Relaxed structures: I4/mmm Ba4As2O(101) on Ibam Ba2ZnAs2(010)

3 cells of Ba4As2O(101) on 3 of Ba2ZnAs2(010), with [11-1] along [101]; the film is strained by +1.6% and −4.1% in the plane and +0.5% along its normal. The learned potential PET-MAD placed the film on the substrate, for up to three pairs of terminations. DFT then relaxed up to 6 Å on each side of the interface, with the rest of the substrate held and the rest of the film rigid, and the same atoms of each slab alone.

The interface (78 As, 108 Ba, 15 O and 24 Zn atoms), relaxed in r2SCAN+rVV10:
225
Lattice="6.543 6.8807 0 -13.0859 6.8807 0 0 0 64" pbc="T T F"
Ba -6.545 5.43 7.114
Ba -0.002 5.43 7.114
Ba -9.814 8.343 7.116
Ba -3.271 8.343 7.116
Ba 3.272 8.343 7.116
Ba -6.545 12.31 7.114
As 0 2.061 7.565
As -3.276 4.833 7.565
As 3.267 4.833 7.565
As -6.543 8.942 7.565
As 0 8.942 7.565
As -3.276 11.714 7.565
Zn -4.904 3.448 9.011
Zn -1.635 3.45 9.012
Zn 1.639 3.448 9.011
Zn -8.178 10.33 9.012
Zn -4.904 10.329 9.011
Zn -1.635 10.33 9.012
As -3.271 2.05 10.396
As -6.543 4.838 10.398
As 0 4.838 10.398
As -9.814 8.931 10.396
As -3.271 8.931 10.396
As -6.543 11.719 10.398
Ba 0 1.338 10.853
Ba -9.816 5.554 10.855
Ba -3.273 5.554 10.855
Ba 3.27 5.554 10.855
Ba -6.543 8.219 10.853
Ba 0 8.219 10.853
Ba -3.272 2.097 13.8
Ba -6.543 4.784 13.8
Ba 0 4.784 13.8
Ba -9.814 8.978 13.8
Ba -3.271 8.978 13.8
Ba -6.543 11.664 13.8
As 0 1.385 14.223
As -9.814 5.495 14.223
As -3.271 5.495 14.223
As 3.272 5.495 14.223
As -6.543 8.266 14.223
As 0 8.266 14.223
Zn -11.45 6.881 15.668
Zn -8.179 6.881 15.668
Zn -4.907 6.881 15.668
Zn -1.636 6.881 15.668
Zn 1.636 6.881 15.668
Zn 4.907 6.881 15.668
As -6.543 5.495 17.114
As 0 5.495 17.114
As -9.814 8.266 17.114
As -3.271 8.266 17.114
As 3.272 8.266 17.114
As -6.543 12.376 17.114
Ba 0 2.097 17.537
Ba -3.271 4.784 17.537
Ba 3.272 4.784 17.537
Ba -6.543 8.978 17.537
Ba 0 8.978 17.537
Ba -3.271 11.664 17.537
Ba -6.543 5.537 20.518
Ba 0 5.538 20.518
Ba -9.814 8.224 20.518
Ba -3.272 8.224 20.518
Ba 3.272 8.224 20.518
Ba -6.543 12.418 20.518
As 0 2.055 20.941
As -3.271 4.826 20.941
As 3.272 4.826 20.941
As -6.543 8.936 20.941
As 0 8.936 20.941
As -3.271 11.706 20.941
Zn -4.907 3.44 22.387
Zn -1.636 3.44 22.387
Zn 1.636 3.44 22.387
Zn -8.179 10.321 22.387
Zn -4.907 10.321 22.387
Zn -1.636 10.321 22.387
As -3.271 2.055 23.832
As -6.543 4.826 23.832
As 0 4.826 23.832
As -9.814 8.936 23.832
As -3.271 8.936 23.832
As -6.543 11.706 23.832
Ba 0 1.343 24.255
Ba -9.814 5.537 24.255
Ba -3.271 5.537 24.255
Ba 3.272 5.537 24.255
Ba -6.543 8.224 24.255
Ba 0 8.224 24.255
Ba -3.304 2.04 27.214
Ba -6.523 4.796 27.248
Ba -9.822 8.986 27.181
Ba -6.538 11.674 27.185
Ba -0.031 4.732 27.276
Ba -3.246 9.005 27.283
As -9.789 5.516 27.648
As 3.216 5.469 27.617
As -6.465 8.297 27.602
As -0.032 1.353 27.651
As -3.244 5.438 27.711
As -0.066 8.263 27.671
Zn 4.872 6.837 29.044
Zn -11.447 6.882 29.034
Zn -8.127 6.93 29.027
Zn -4.821 6.844 29.135
Zn 1.542 6.885 29.082
Zn -1.653 6.866 29.214
As -9.782 8.357 30.403
As -6.509 5.613 30.515
As 3.191 8.146 30.489
As -6.578 12.313 30.482
As -0.02 5.444 30.593
As -3.258 8.255 30.689
Ba -6.425 9.054 30.764
Ba -3.245 4.493 30.879
Ba 3.206 4.78 30.862
Ba -0.028 9.099 30.989
Ba -3.201 11.935 31.115
Ba -0.046 1.724 31.194
Ba -4.827 6.437 33.468
Ba -9.047 8.525 33.621
Ba -0.132 4.596 33.789
Ba 2.33 7.646 33.854
As -5.896 3.497 33.986
Ba -6.839 12.165 34.12
As -1.255 1.663 34.209
As -10.235 5.791 34.229
Ba -2.646 9.524 34.297
As 2.802 4.274 35.039
As -6.154 8.755 35.174
As -1.988 6.452 35.442
Ba -7.564 5.683 36.309
Ba 1.188 1.26 36.357
Ba -3.224 3.528 36.351
O 2.192 8.084 36.817
Ba -0.188 8.774 36.794
O -2.256 10.278 36.819
O -6.555 12.735 36.778
Ba 4.126 6.572 36.939
Ba -4.645 11.134 36.952
Ba -8.155 9.778 37.86
Ba 0.516 5.252 37.971
Ba -3.814 7.532 37.963
As -0.933 2.467 38.788
As -5.295 4.761 38.788
As -9.657 7.054 38.788
Ba 2.34 8.479 39.469
Ba -2.022 10.773 39.469
Ba -6.384 13.066 39.469
As 3.439 5.317 40.153
As -0.923 7.61 40.153
As -5.285 9.904 40.153
Ba 1.932 2.544 41.074
Ba -2.43 4.838 41.074
Ba -6.792 7.131 41.074
Ba -1.667 1.106 41.943
O -3.844 2.258 41.942
Ba -6.029 3.399 41.943
O -8.206 4.551 41.942
Ba -10.391 5.693 41.943
O -12.568 6.845 41.942
Ba 1.279 6.545 42.814
Ba -3.083 8.838 42.814
Ba -7.446 11.132 42.814
As -0.222 3.776 43.735
As -4.584 6.069 43.735
As -8.946 8.363 43.735
Ba -3.492 2.907 44.416
Ba -7.854 5.2 44.416
Ba -12.216 7.494 44.416
As 4.15 6.625 45.1
As -0.212 8.919 45.1
As -4.574 11.212 45.1
Ba 2.643 3.853 46.021
Ba -1.719 6.146 46.021
Ba -6.081 8.44 46.021
Ba -0.956 2.414 46.891
O -3.133 3.566 46.889
Ba -5.318 4.708 46.891
O -7.495 5.86 46.889
Ba -9.68 7.001 46.891
O -11.857 8.153 46.889
Ba 1.99 7.853 47.762
Ba -2.372 10.147 47.762
Ba -6.734 12.44 47.762
As 0.489 5.084 48.683
As -3.873 7.378 48.683
As -8.235 9.671 48.683
Ba 1.581 1.922 49.364
Ba -2.781 4.215 49.364
Ba -7.143 6.509 49.364
As -1.682 1.053 50.048
As -6.044 3.346 50.048
As -10.406 5.64 50.048
Ba 3.354 5.161 50.969
Ba -1.008 7.455 50.969
Ba -5.37 9.748 50.969
O 1.94 2.581 51.837
Ba -0.245 3.723 51.838
O -2.422 4.875 51.837
Ba -4.607 6.016 51.838
O -6.784 7.168 51.837
Ba -8.969 8.31 51.838
Ba -3.842 2.254 52.655
Ba -8.204 4.548 52.655
Ba -12.566 6.841 52.655
As 1.159 6.326 53.687
As -3.203 8.62 53.687
As -7.565 10.913 53.687
Ba 2.157 2.982 54.408
Ba -2.205 5.276 54.408
Ba -6.567 7.569 54.408
As -1.017 2.248 54.793
As -5.379 4.541 54.793
As -9.741 6.835 54.793
Ba 3.9 6.24 55.581
Ba -0.462 8.534 55.581
Ba -4.824 10.828 55.581
O 2.832 4.218 56.658
O -1.53 6.512 56.658
O -5.892 8.805 56.658
Ba 0.273 4.67 56.887
Ba -4.089 6.964 56.887
Ba -8.451 9.258 56.887

The strained slab of I4/mmm Ba4As2O(101) alone (30 As, 60 Ba and 15 O atoms), relaxed in r2SCAN+rVV10:
105
Lattice="6.543 6.8807 0 -13.0859 6.8807 0 0 0 38.4" pbc="T T F"
Ba -0.076 4.028 7.534
Ba -4.439 6.319 7.534
Ba -8.8 8.613 7.534
Ba 1.917 7.633 8.179
Ba -2.448 9.924 8.181
Ba -6.807 12.218 8.179
As -1.483 1.44 8.274
As -5.847 3.733 8.275
As -10.207 6.027 8.276
As 2.746 4.074 9.211
As -1.617 6.368 9.211
As -5.978 8.663 9.212
Ba -3.166 3.502 10.37
Ba -7.526 5.794 10.37
Ba -11.891 8.089 10.369
O 2.112 8.027 10.756
O -2.251 10.316 10.758
O -6.613 12.612 10.757
Ba 4.109 6.534 10.959
Ba -0.253 8.825 10.961
Ba -4.613 11.124 10.964
Ba 0.563 5.187 11.857
Ba -3.799 7.484 11.855
Ba -8.161 9.776 11.853
As -0.937 2.449 12.806
As -5.299 4.742 12.806
As -9.661 7.036 12.806
Ba 2.336 8.46 13.488
Ba -2.026 10.754 13.488
Ba -6.388 13.048 13.488
As 3.435 5.298 14.172
As -0.927 7.592 14.172
As -5.289 9.885 14.172
Ba 1.928 2.526 15.092
Ba -2.434 4.819 15.092
Ba -6.796 7.113 15.092
Ba -1.671 1.087 15.962
O -3.848 2.239 15.96
Ba -6.033 3.381 15.962
O -8.21 4.533 15.96
Ba -10.395 5.674 15.962
O -12.572 6.826 15.96
Ba 1.274 6.526 16.833
Ba -3.088 8.82 16.833
Ba -7.45 11.113 16.833
As -0.226 3.757 17.754
As -4.588 6.051 17.754
As -8.95 8.344 17.754
Ba -3.496 2.888 18.435
Ba -7.858 5.182 18.435
Ba -12.22 7.475 18.435
As 4.146 6.606 19.119
As -0.216 8.9 19.119
As -4.578 11.194 19.119
Ba 2.639 3.834 20.04
Ba -1.723 6.128 20.04
Ba -6.085 8.421 20.04
Ba -0.96 2.396 20.909
O -3.137 3.548 20.908
Ba -5.322 4.689 20.909
O -7.499 5.841 20.908
Ba -9.684 6.983 20.909
O -11.861 8.135 20.908
Ba 1.985 7.835 21.78
Ba -2.377 10.128 21.78
Ba -6.739 12.422 21.78
As 0.485 5.065 22.701
As -3.877 7.359 22.701
As -8.239 9.653 22.701
Ba 1.577 1.903 23.383
Ba -2.785 4.197 23.383
Ba -7.147 6.49 23.383
As -1.686 1.034 24.067
As -6.048 3.328 24.067
As -10.41 5.621 24.067
Ba 3.35 5.143 24.987
Ba -1.012 7.436 24.987
Ba -5.374 9.73 24.987
O 1.936 2.563 25.855
Ba -0.249 3.704 25.857
O -2.426 4.856 25.855
Ba -4.611 5.998 25.857
O -6.788 7.15 25.855
Ba -8.973 8.291 25.857
Ba -3.846 2.236 26.673
Ba -8.208 4.529 26.673
Ba -12.57 6.823 26.673
As 1.155 6.308 27.706
As -3.207 8.601 27.706
As -7.569 10.895 27.706
Ba 2.153 2.963 28.426
Ba -2.209 5.257 28.426
Ba -6.571 7.55 28.426
As -1.021 2.229 28.811
As -5.383 4.523 28.811
As -9.745 6.816 28.811
Ba 3.896 6.222 29.6
Ba -0.466 8.515 29.6
Ba -4.828 10.809 29.6
O 2.828 4.199 30.677
O -1.534 6.493 30.677
O -5.896 8.787 30.677
Ba 0.269 4.652 30.906
Ba -4.093 6.945 30.906
Ba -8.455 9.239 30.906

The interface (78 As, 108 Ba, 15 O and 24 Zn atoms), relaxed in r2SCAN+rVV10:
225
Lattice="6.543 6.8807 0 -13.0859 6.8807 0 0 0 64" pbc="T T F"
Ba -6.545 5.43 7.194
Ba -0.002 5.43 7.194
Ba -9.814 8.343 7.196
Ba -3.271 8.343 7.196
Ba 3.272 8.343 7.196
Ba -6.545 12.31 7.194
As 0 2.061 7.645
As -3.276 4.833 7.644
As 3.267 4.833 7.644
As -6.543 8.942 7.645
As 0 8.942 7.645
As -3.276 11.714 7.644
Zn -4.904 3.448 9.09
Zn -1.635 3.45 9.091
Zn 1.639 3.448 9.09
Zn -8.178 10.33 9.091
Zn -4.904 10.329 9.09
Zn -1.635 10.33 9.091
As -3.271 2.05 10.476
As -6.543 4.838 10.477
As 0 4.838 10.477
As -9.814 8.931 10.476
As -3.271 8.931 10.476
As -6.543 11.719 10.477
Ba 0 1.338 10.933
Ba -9.816 5.554 10.935
Ba -3.273 5.554 10.935
Ba 3.27 5.554 10.935
Ba -6.543 8.219 10.933
Ba 0 8.219 10.933
Ba -3.272 2.097 13.879
Ba -6.543 4.784 13.879
Ba 0 4.784 13.879
Ba -9.814 8.978 13.879
Ba -3.271 8.978 13.879
Ba -6.543 11.664 13.879
As 0 1.385 14.302
As -9.814 5.495 14.302
As -3.271 5.495 14.302
As 3.272 5.495 14.302
As -6.543 8.266 14.302
As 0 8.266 14.302
Zn -11.45 6.881 15.748
Zn -8.179 6.881 15.748
Zn -4.907 6.881 15.748
Zn -1.636 6.881 15.748
Zn 1.636 6.881 15.748
Zn 4.907 6.881 15.748
As -6.543 5.495 17.193
As 0 5.495 17.193
As -9.814 8.266 17.193
As -3.271 8.266 17.193
As 3.272 8.266 17.193
As -6.543 12.376 17.193
Ba 0 2.097 17.617
Ba -3.271 4.784 17.617
Ba 3.272 4.784 17.617
Ba -6.543 8.978 17.617
Ba 0 8.978 17.617
Ba -3.271 11.664 17.617
Ba -6.543 5.537 20.597
Ba 0 5.538 20.597
Ba -9.814 8.224 20.597
Ba -3.272 8.224 20.597
Ba 3.272 8.224 20.597
Ba -6.543 12.418 20.597
As 0 2.055 21.021
As -3.271 4.826 21.021
As 3.272 4.826 21.021
As -6.543 8.936 21.021
As 0 8.936 21.021
As -3.271 11.706 21.021
Zn -4.907 3.44 22.466
Zn -1.636 3.44 22.466
Zn 1.636 3.44 22.466
Zn -8.179 10.321 22.466
Zn -4.907 10.321 22.466
Zn -1.636 10.321 22.466
As -3.271 2.055 23.912
As -6.543 4.826 23.912
As 0 4.826 23.912
As -9.814 8.936 23.912
As -3.271 8.936 23.912
As -6.543 11.706 23.912
Ba 0 1.343 24.335
Ba -9.814 5.537 24.335
Ba -3.271 5.537 24.335
Ba 3.272 5.537 24.335
Ba -6.543 8.224 24.335
Ba 0 8.224 24.335
Ba -6.505 4.815 27.276
Ba -0.063 4.78 27.323
Ba -9.858 8.967 27.269
Ba -3.246 8.967 27.289
Ba -6.538 11.626 27.324
Ba -3.286 2.116 27.375
As -0.066 1.345 27.747
As -9.84 5.547 27.666
As -3.24 5.538 27.726
As -0.012 8.264 27.707
As 3.225 5.414 27.765
As -6.505 8.3 27.762
Zn 1.562 6.839 29.137
Zn -8.186 6.915 29.079
Zn -4.798 6.846 29.196
Zn 4.894 6.771 29.191
Zn -11.527 6.913 29.207
Zn -1.662 6.869 29.261
As -6.507 5.564 30.499
As -9.856 8.303 30.518
As 3.253 8.099 30.561
As -3.241 8.427 30.659
As -6.555 12.274 30.704
As -0.06 5.6 30.753
Ba -3.249 11.627 30.852
Ba -0.255 2.154 31.03
Ba 3.11 4.709 30.99
Ba 0.233 9.104 30.952
Ba -6.618 8.851 31.113
Ba -3.168 5.652 32.017
Ba -11.231 7.156 33.243
O -9.608 5.163 33.43
O 1.028 9.736 33.401
O -0.643 1.107 33.492
Ba -2.964 2.26 33.573
Ba -7.07 4.925 33.558
Ba 4.929 5.696 34.462
Ba 0.137 7.617 34.581
Ba -4.079 10.054 34.614
As -1.726 5.025 35.24
As -5.763 7.294 35.43
As -9.979 9.787 35.441
Ba -0.09 2.185 35.707
Ba -9.019 6.531 35.847
Ba -4.791 4.062 35.903
As 3.001 7.773 36.473
As -5.678 12.454 36.493
As -1.429 10.062 36.573
Ba -2.917 7.371 37.519
Ba -7.216 9.75 37.472
Ba 1.654 5.116 37.587
Ba -2.117 3.638 38.328
O -0.138 2.155 38.405
O -4.527 4.385 38.405
Ba -6.488 5.958 38.426
O -8.865 6.706 38.376
Ba -10.881 8.204 38.376
Ba 5.174 6.757 39.222
Ba 0.812 9.051 39.222
Ba -3.55 11.344 39.222
As 3.673 3.988 40.143
As -0.689 6.281 40.143
As -5.051 8.575 40.143
Ba 0.403 3.119 40.824
Ba -3.959 5.413 40.824
Ba -8.321 7.706 40.824
As -2.86 2.25 41.508
As -7.222 4.544 41.508
As -11.584 6.838 41.508
Ba 2.177 6.359 42.429
Ba -2.185 8.652 42.429
Ba -6.547 10.946 42.429
O 0.763 3.779 43.297
Ba -1.422 4.92 43.298
O -3.599 6.072 43.297
Ba -5.784 7.214 43.298
O -7.961 8.366 43.297
Ba -10.146 9.507 43.298
Ba -0.658 1.185 44.169
Ba -5.02 3.478 44.169
Ba -9.382 5.772 44.169
As 4.384 5.296 45.09
As 0.022 7.59 45.09
As -4.34 9.883 45.09
Ba 1.114 4.428 45.772
Ba -3.248 6.721 45.772
Ba -7.61 9.015 45.772
As -2.149 3.559 46.456
As -6.511 5.852 46.456
As -10.873 8.146 46.456
Ba 2.888 7.667 47.376
Ba -1.474 9.961 47.376
Ba -5.836 12.254 47.376
Ba 3.651 3.935 48.246
O 1.474 5.087 48.245
Ba -0.711 6.229 48.246
O -2.888 7.381 48.245
Ba -5.073 8.522 48.246
O -7.25 9.674 48.245
Ba 0.053 2.493 49.117
Ba -4.309 4.787 49.117
Ba -8.671 7.08 49.117
As 5.095 6.605 50.038
As 0.733 8.899 50.038
As -3.629 11.192 50.038
Ba 1.825 5.736 50.719
Ba -2.537 8.03 50.719
Ba -6.898 10.323 50.719
As -1.438 4.867 51.403
As -5.8 7.161 51.403
As -10.161 9.454 51.403
Ba -3.021 2.001 52.461
Ba -7.383 4.295 52.461
Ba -11.745 6.588 52.461
Ba 4.334 5.201 53.158
Ba -0.028 7.495 53.158
Ba -4.39 9.788 53.158
O 2.332 6.68 53.38
O -2.03 8.973 53.38
O -6.392 11.267 53.38
Ba 0.686 3.639 53.855
Ba -3.676 5.933 53.855
Ba -8.038 8.226 53.855
As -0.775 0.958 55.136
As -5.137 3.252 55.136
As -9.499 5.546 55.136
As -0.883 5.893 55.815
As -5.245 8.186 55.815
As -9.607 10.48 55.815
Ba 2.335 6.707 55.96
Ba -2.027 9.001 55.96
Ba -6.389 11.294 55.96
Ba -2.275 3.373 56.811
Ba -6.637 5.667 56.811
Ba -10.999 7.961 56.811

The strained slab of I4/mmm Ba4As2O(101) alone (30 As, 60 Ba and 15 O atoms), relaxed in r2SCAN+rVV10:
105
Lattice="6.543 6.8807 0 -13.0859 6.8807 0 0 0 38.4" pbc="T T F"
Ba -2.664 2.644 7.468
Ba -7.025 4.934 7.468
Ba -11.388 7.229 7.47
O -0.87 0.789 7.632
O -5.23 3.082 7.63
O -9.592 5.375 7.631
Ba 4.6 5.633 8.697
Ba 0.24 7.925 8.696
Ba -4.123 10.219 8.696
As -1.381 5.045 9.598
As -5.742 7.338 9.597
As -10.104 9.631 9.598
Ba -0.237 1.942 9.97
Ba -4.6 4.233 9.971
Ba -8.958 6.527 9.969
As 2.989 7.846 10.546
As -1.371 10.14 10.543
As -5.734 12.434 10.544
Ba 1.498 5.141 11.611
Ba -2.862 7.435 11.608
Ba -7.226 9.729 11.609
Ba -2.138 3.619 12.536
Ba -6.498 5.916 12.537
Ba -10.862 8.204 12.535
O -0.175 2.067 12.566
O -4.538 4.359 12.567
O -8.898 6.652 12.566
Ba 5.16 6.732 13.366
Ba 0.798 9.025 13.366
Ba -3.564 11.319 13.366
As 3.659 3.963 14.287
As -0.703 6.256 14.287
As -5.065 8.55 14.287
Ba 0.389 3.094 14.969
Ba -3.973 5.388 14.969
Ba -8.335 7.681 14.969
As -2.874 2.225 15.652
As -7.236 4.519 15.652
As -11.598 6.812 15.652
Ba 2.163 6.334 16.573
Ba -2.199 8.627 16.573
Ba -6.561 10.921 16.573
O 0.749 3.753 17.441
Ba -1.436 4.895 17.442
O -3.613 6.047 17.441
Ba -5.798 7.188 17.442
O -7.975 8.341 17.441
Ba -10.16 9.482 17.442
Ba -0.672 1.16 18.314
Ba -5.034 3.453 18.314
Ba -9.396 5.747 18.314
As 4.37 5.271 19.235
As 0.008 7.565 19.235
As -4.354 9.858 19.235
Ba 1.1 4.403 19.916
Ba -3.262 6.696 19.916
Ba -7.624 8.99 19.916
As -2.163 3.534 20.6
As -6.525 5.827 20.6
As -10.887 8.121 20.6
Ba 2.874 7.642 21.521
Ba -1.488 9.936 21.521
Ba -5.85 12.229 21.521
Ba 3.637 3.91 22.39
O 1.46 5.062 22.389
Ba -0.725 6.203 22.39
O -2.902 7.356 22.389
Ba -5.087 8.497 22.39
O -7.264 9.649 22.389
Ba 0.039 2.468 23.261
Ba -4.323 4.762 23.261
Ba -8.685 7.055 23.261
As 5.081 6.58 24.182
As 0.719 8.873 24.182
As -3.643 11.167 24.182
Ba 1.811 5.711 24.863
Ba -2.551 8.005 24.863
Ba -6.913 10.298 24.863
As -1.452 4.842 25.548
As -5.814 7.136 25.548
As -10.176 9.429 25.548
Ba -3.035 1.976 26.606
Ba -7.397 4.27 26.606
Ba -11.759 6.563 26.606
Ba 4.32 5.176 27.302
Ba -0.042 7.47 27.302
Ba -4.404 9.763 27.302
O 2.318 6.654 27.525
O -2.044 8.948 27.525
O -6.406 11.242 27.525
Ba 0.672 3.614 28
Ba -3.69 5.907 28
Ba -8.052 8.201 28
As -0.789 0.933 29.281
As -5.152 3.227 29.281
As -9.514 5.52 29.281
As -0.897 5.867 29.959
As -5.259 8.161 29.959
As -9.621 10.455 29.959
Ba 2.321 6.682 30.104
Ba -2.041 8.976 30.104
Ba -6.403 11.269 30.104
Ba -2.289 3.348 30.955
Ba -6.651 5.642 30.955
Ba -11.013 7.935 30.955
